Relaxed structures from a DFT study of interstitial O at the coherent twin boundary on (111) in Ru (Fm-3m)

They can include metastable forms and reference structures, such as a clean host or a free molecule. Learned potentials proposed many of the starting structures, and made any amorphous part.

A guest at one site (ORu192), relaxed in r2SCAN:
193
Lattice="8.0305 -4.6364 0 0 9.2729 0 0 0 34.8831" pbc="T T T"
Ru 4.011 -2.31 0.044
Ru 6.662 -2.301 0.018
Ru 5.344 0 0.044
Ru 4.045 2.336 0.018
Ru 6.697 2.327 0.044
Ru 0.005 4.628 0.044
Ru 2.672 4.628 0.044
Ru 5.363 4.636 0.044
Ru 1.338 6.92 0.018
O 1.338 0.773 1.131
Ru 5.362 -3.092 2.225
Ru 6.697 -0.78 2.225
Ru 5.345 1.544 2.225
Ru 4.01 3.856 2.225
Ru 0.003 6.19 2.225
Ru 2.673 6.19 2.225
Ru 7.924 -3.03 2.327
Ru 4.044 -0.79 2.251
Ru 2.783 1.607 2.327
Ru 6.663 3.847 2.251
Ru 1.338 3.897 2.251
Ru 1.338 8.377 2.327
Ru 2.689 -1.538 4.406
Ru 5.339 -1.537 4.426
Ru 4.015 0.758 4.406
Ru 6.692 0.773 4.421
Ru 0.012 3.098 4.406
Ru 2.664 3.098 4.406
Ru 5.368 3.099 4.426
Ru 8.018 3.098 4.406
Ru 1.338 5.392 4.426
Ru 4.015 5.409 4.421
Ru 6.692 5.395 4.406
Ru 1.338 0.773 4.462
Ru 6.691 -2.318 6.647
Ru 0.001 0.001 6.641
Ru 2.675 0.001 6.641
Ru 5.366 -0.004 6.642
Ru 8.027 0.012 6.642
Ru 1.338 2.317 6.641
Ru 4.016 2.318 6.647
Ru 6.683 2.309 6.642
Ru 2.68 4.649 6.642
Ru 5.341 4.633 6.642
Ru 4.025 6.946 6.642
Ru 1.338 6.954 6.647
Ru 5.354 -3.092 8.775
Ru 1.338 -0.773 8.775
Ru 4.016 -0.773 8.779
Ru 6.692 -0.773 8.775
Ru 0 1.545 8.775
Ru 2.677 1.545 8.775
Ru 5.353 1.545 8.775
Ru 1.338 3.864 8.779
Ru 4.015 3.863 8.775
Ru 6.692 3.863 8.779
Ru 0 6.182 8.775
Ru 2.677 6.182 8.775
Ru 4.016 -2.316 10.909
Ru 6.691 -2.318 10.913
Ru 2.679 -0.001 10.91
Ru 5.352 -0.002 10.909
Ru 1.338 2.321 10.91
Ru 4.016 2.318 10.913
Ru 6.692 2.321 10.909
Ru 0.002 4.635 10.909
Ru 2.674 4.635 10.909
Ru 5.356 4.635 10.909
Ru 8.028 4.635 10.91
Ru 1.338 6.954 10.913
Ru 6.692 -3.862 13.132
Ru 5.354 -1.546 13.133
Ru 8.029 -1.546 13.132
Ru 1.338 0.773 13.134
Ru 4.015 0.774 13.132
Ru 6.692 0.773 13.133
Ru 2.678 3.09 13.132
Ru 5.353 3.09 13.133
Ru 1.338 5.41 13.133
Ru 4.015 5.409 13.133
Ru 0.001 7.727 13.132
Ru 2.675 7.727 13.132
Ru 1.338 -0.772 15.295
Ru 4.015 -0.773 15.296
Ru 6.692 -0.772 15.295
Ru 0.001 1.545 15.295
Ru 2.676 1.545 15.295
Ru 5.354 1.545 15.295
Ru 8.03 1.545 15.295
Ru 1.338 3.864 15.296
Ru 4.015 3.864 15.295
Ru 6.692 3.863 15.296
Ru 2.678 6.181 15.295
Ru 5.353 6.181 15.295
Ru 4.015 -2.318 17.483
Ru 6.692 -2.318 17.482
Ru 0 0 17.483
Ru 2.677 0 17.483
Ru 5.353 0 17.483
Ru 1.338 2.318 17.483
Ru 4.015 2.318 17.482
Ru 6.692 2.318 17.483
Ru 0 4.636 17.483
Ru 2.677 4.636 17.483
Ru 5.354 4.636 17.483
Ru 1.338 6.955 17.482
Ru 6.692 -3.864 19.67
Ru 2.677 -1.546 19.67
Ru 5.354 -1.546 19.67
Ru 1.338 0.773 19.669
Ru 4.015 0.773 19.67
Ru 6.692 0.773 19.669
Ru 0 3.091 19.67
Ru 2.677 3.091 19.67
Ru 5.354 3.091 19.67
Ru 1.338 5.409 19.67
Ru 4.015 5.409 19.669
Ru 0 7.727 19.67
Ru 5.354 -3.091 21.833
Ru 1.338 -0.773 21.833
Ru 4.015 -0.773 21.832
Ru 6.692 -0.773 21.833
Ru 0 1.545 21.833
Ru 2.677 1.545 21.833
Ru 5.353 1.546 21.833
Ru 1.338 3.863 21.832
Ru 4.015 3.863 21.833
Ru 6.692 3.864 21.832
Ru 0 6.182 21.833
Ru 2.676 6.182 21.833
Ru 6.692 -2.318 24.053
Ru 0.001 0.001 24.054
Ru 2.675 0.001 24.054
Ru 5.354 0.001 24.055
Ru 8.03 0 24.055
Ru 1.338 2.316 24.054
Ru 4.016 2.318 24.053
Ru 6.692 2.317 24.055
Ru 2.678 4.636 24.055
Ru 5.353 4.637 24.055
Ru 1.338 6.954 24.053
Ru 4.015 6.954 24.055
Ru 6.693 -3.864 26.189
Ru 2.676 -1.545 26.189
Ru 5.353 -1.545 26.189
Ru 1.338 0.773 26.19
Ru 4.015 0.773 26.189
Ru 6.692 0.773 26.186
Ru 0 3.09 26.189
Ru 2.677 3.09 26.189
Ru 5.354 3.091 26.189
Ru 1.338 5.409 26.189
Ru 4.015 5.409 26.186
Ru 0 7.728 26.189
Ru 4.016 -2.316 28.325
Ru 6.692 -2.319 28.319
Ru 2.679 -0.001 28.326
Ru 5.352 -0.002 28.325
Ru 1.338 2.32 28.326
Ru 4.015 2.318 28.319
Ru 6.691 2.32 28.325
Ru 0.002 4.636 28.325
Ru 2.674 4.636 28.325
Ru 5.355 4.635 28.325
Ru 8.029 4.635 28.326
Ru 1.338 6.955 28.319
Ru 5.344 -3.086 30.545
Ru 8.025 -3.088 30.545
Ru 4.016 -0.773 30.539
Ru 6.683 -0.767 30.545
Ru 2.682 1.548 30.545
Ru 5.363 1.55 30.545
Ru 1.338 3.864 30.539
Ru 4.024 3.869 30.545
Ru 6.691 3.863 30.539
Ru 0 6.171 30.545
Ru 2.677 6.171 30.545
Ru 1.338 8.494 30.545
Ru 6.694 -3.851 32.723
Ru 5.369 -1.555 32.702
Ru 8.02 -1.554 32.723
Ru 1.338 0.773 32.667
Ru 4.013 0.785 32.723
Ru 6.692 0.773 32.707
Ru 2.687 3.083 32.723
Ru 5.338 3.082 32.702
Ru 1.338 5.427 32.702
Ru 4.015 5.409 32.707
Ru 0.012 7.723 32.723
Ru 2.665 7.723 32.723
Ru 2.786 -0.063 34.823
Ru 1.338 2.444 34.823
Ru 7.922 4.573 34.823

A guest at one site (ORu192), relaxed in r2SCAN:
193
Lattice="8.0305 -4.6364 0 0 9.2729 0 0 0 34.8831" pbc="T T T"
Ru 6.672 -2.286 0.036
Ru 0 0 0.044
Ru 5.354 0 0.044
Ru 7.992 0.001 0.036
Ru 6.712 2.35 0.036
Ru 2.677 4.636 0.044
Ru 5.392 4.637 0.036
Ru 1.356 6.921 0.036
Ru 3.997 6.921 0.036
O 2.677 1.545 0.605
Ru 5.354 -3.091 2.233
Ru 8.016 -3.101 2.245
Ru 4.031 -0.781 2.245
Ru 6.681 -0.767 2.235
Ru 5.368 1.536 2.245
Ru 1.339 3.88 2.245
Ru 4.014 3.88 2.245
Ru 6.703 3.87 2.235
Ru 0 6.182 2.233
Ru 2.677 6.168 2.235
Ru 1.323 8.492 2.245
Ru 2.677 1.545 2.521
Ru 5.36 -1.541 4.409
Ru 8.027 -1.544 4.419
Ru 1.312 0.757 4.445
Ru 4.042 0.757 4.445
Ru 6.691 0.765 4.409
Ru 2.677 3.121 4.445
Ru 5.357 3.093 4.419
Ru 8.024 3.096 4.409
Ru 1.346 5.412 4.409
Ru 4.008 5.412 4.409
Ru 6.693 5.401 4.409
Ru 2.677 7.723 4.419
Ru 4.017 -2.314 6.64
Ru 6.695 -2.322 6.64
Ru 6.689 2.314 6.64
Ru 0.005 4.635 6.64
Ru 5.349 4.635 6.64
Ru 1.337 6.959 6.64
Ru 2.677 -0.005 6.655
Ru 5.366 -0.007 6.661
Ru 1.335 2.32 6.655
Ru 4.019 2.32 6.655
Ru 2.677 4.65 6.661
Ru 8.018 4.629 6.661
Ru 5.354 -3.091 8.778
Ru 8.029 -3.091 8.782
Ru 4.016 -0.775 8.782
Ru 6.694 -0.774 8.778
Ru 2.677 1.545 8.781
Ru 5.355 1.545 8.782
Ru 1.337 3.864 8.782
Ru 4.016 3.864 8.782
Ru 6.69 3.862 8.778
Ru 0 6.182 8.778
Ru 2.677 6.184 8.778
Ru 1.338 8.498 8.782
Ru 4.017 -2.32 10.912
Ru 6.69 -2.319 10.912
Ru 0 -0.001 10.913
Ru 2.677 0.001 10.915
Ru 5.354 -0.001 10.913
Ru 1.34 2.317 10.915
Ru 4.014 2.317 10.915
Ru 6.694 2.317 10.912
Ru 0 4.639 10.912
Ru 2.677 4.636 10.913
Ru 5.354 4.639 10.912
Ru 1.336 6.953 10.912
Ru 6.693 -3.864 13.134
Ru 2.677 -1.546 13.135
Ru 5.353 -1.545 13.134
Ru 1.338 0.772 13.134
Ru 4.016 0.772 13.134
Ru 6.691 0.773 13.134
Ru 0 3.091 13.135
Ru 2.677 3.091 13.134
Ru 5.354 3.091 13.135
Ru 1.338 5.408 13.134
Ru 4.015 5.408 13.134
Ru 0.001 7.728 13.134
Ru 5.354 -3.091 15.296
Ru 1.338 -0.773 15.296
Ru 4.015 -0.773 15.296
Ru 6.692 -0.773 15.296
Ru 0 1.545 15.296
Ru 2.677 1.545 15.297
Ru 5.354 1.545 15.296
Ru 1.338 3.864 15.296
Ru 4.015 3.864 15.296
Ru 6.692 3.863 15.296
Ru 0 6.182 15.296
Ru 2.677 6.181 15.296
Ru 4.015 -2.319 17.482
Ru 6.692 -2.319 17.482
Ru 0 0 17.483
Ru 2.677 0 17.482
Ru 5.354 0 17.483
Ru 1.339 2.318 17.482
Ru 4.015 2.318 17.482
Ru 6.692 2.318 17.482
Ru 0 4.636 17.482
Ru 2.677 4.636 17.483
Ru 5.354 4.636 17.482
Ru 1.338 6.954 17.482
Ru 6.692 -3.864 19.669
Ru 2.677 -1.546 19.67
Ru 5.354 -1.546 19.669
Ru 1.338 0.772 19.669
Ru 4.015 0.772 19.669
Ru 6.692 0.772 19.669
Ru 0 3.091 19.67
Ru 2.677 3.091 19.669
Ru 5.354 3.091 19.67
Ru 1.338 5.409 19.669
Ru 4.015 5.409 19.669
Ru 0 7.727 19.669
Ru 5.354 -3.091 21.831
Ru 1.338 -0.773 21.83
Ru 4.015 -0.773 21.83
Ru 6.692 -0.773 21.831
Ru 0 1.545 21.83
Ru 2.677 1.545 21.831
Ru 5.354 1.545 21.83
Ru 1.338 3.863 21.83
Ru 4.015 3.863 21.83
Ru 6.692 3.863 21.831
Ru 0 6.182 21.831
Ru 2.677 6.182 21.831
Ru 2.677 0 24.05
Ru 1.339 2.317 24.05
Ru 4.014 2.317 24.05
Ru 4.016 -2.319 24.053
Ru 6.691 -2.319 24.053
Ru 0 0 24.052
Ru 5.353 0 24.052
Ru 6.693 2.318 24.053
Ru 0 4.637 24.053
Ru 2.677 4.636 24.052
Ru 5.354 4.637 24.053
Ru 1.338 6.954 24.053
Ru 6.693 -3.864 26.184
Ru 2.677 -1.545 26.187
Ru 5.353 -1.545 26.184
Ru 1.339 0.773 26.185
Ru 4.014 0.773 26.185
Ru 6.692 0.772 26.184
Ru 0 3.09 26.187
Ru 2.677 3.09 26.185
Ru 5.353 3.09 26.187
Ru 1.339 5.408 26.184
Ru 4.015 5.408 26.184
Ru 0 7.727 26.184
Ru 6.691 -2.316 28.316
Ru 2.677 -0.002 28.318
Ru 5.356 -0.002 28.319
Ru 8.028 -0.001 28.316
Ru 1.337 2.319 28.318
Ru 4.017 2.319 28.318
Ru 6.693 2.32 28.316
Ru 2.677 4.639 28.319
Ru 5.356 4.635 28.316
Ru 8.028 4.634 28.319
Ru 1.34 6.953 28.316
Ru 4.013 6.953 28.316
Ru 1.341 -0.775 30.541
Ru 4.012 -0.775 30.541
Ru 6.673 -0.762 30.529
Ru 0 1.548 30.541
Ru 2.677 1.545 30.548
Ru 5.353 1.548 30.541
Ru 1.336 3.862 30.541
Ru 4.018 3.862 30.541
Ru 6.711 3.874 30.529
Ru 2.677 6.159 30.529
Ru 5.354 -3.091 30.554
Ru 0 6.182 30.554
Ru 6.691 -3.853 32.709
Ru 5.344 -1.553 32.709
Ru 8.014 -1.536 32.689
Ru 1.334 0.77 32.693
Ru 4.019 0.77 32.693
Ru 6.693 0.784 32.709
Ru 2.677 3.095 32.693
Ru 5.37 3.1 32.689
Ru 1.328 5.404 32.709
Ru 4.026 5.404 32.709
Ru 0.009 7.72 32.709
Ru 2.677 7.708 32.689
Ru 2.677 -0.247 34.817
Ru 1.125 2.441 34.817
Ru 4.229 2.441 34.817
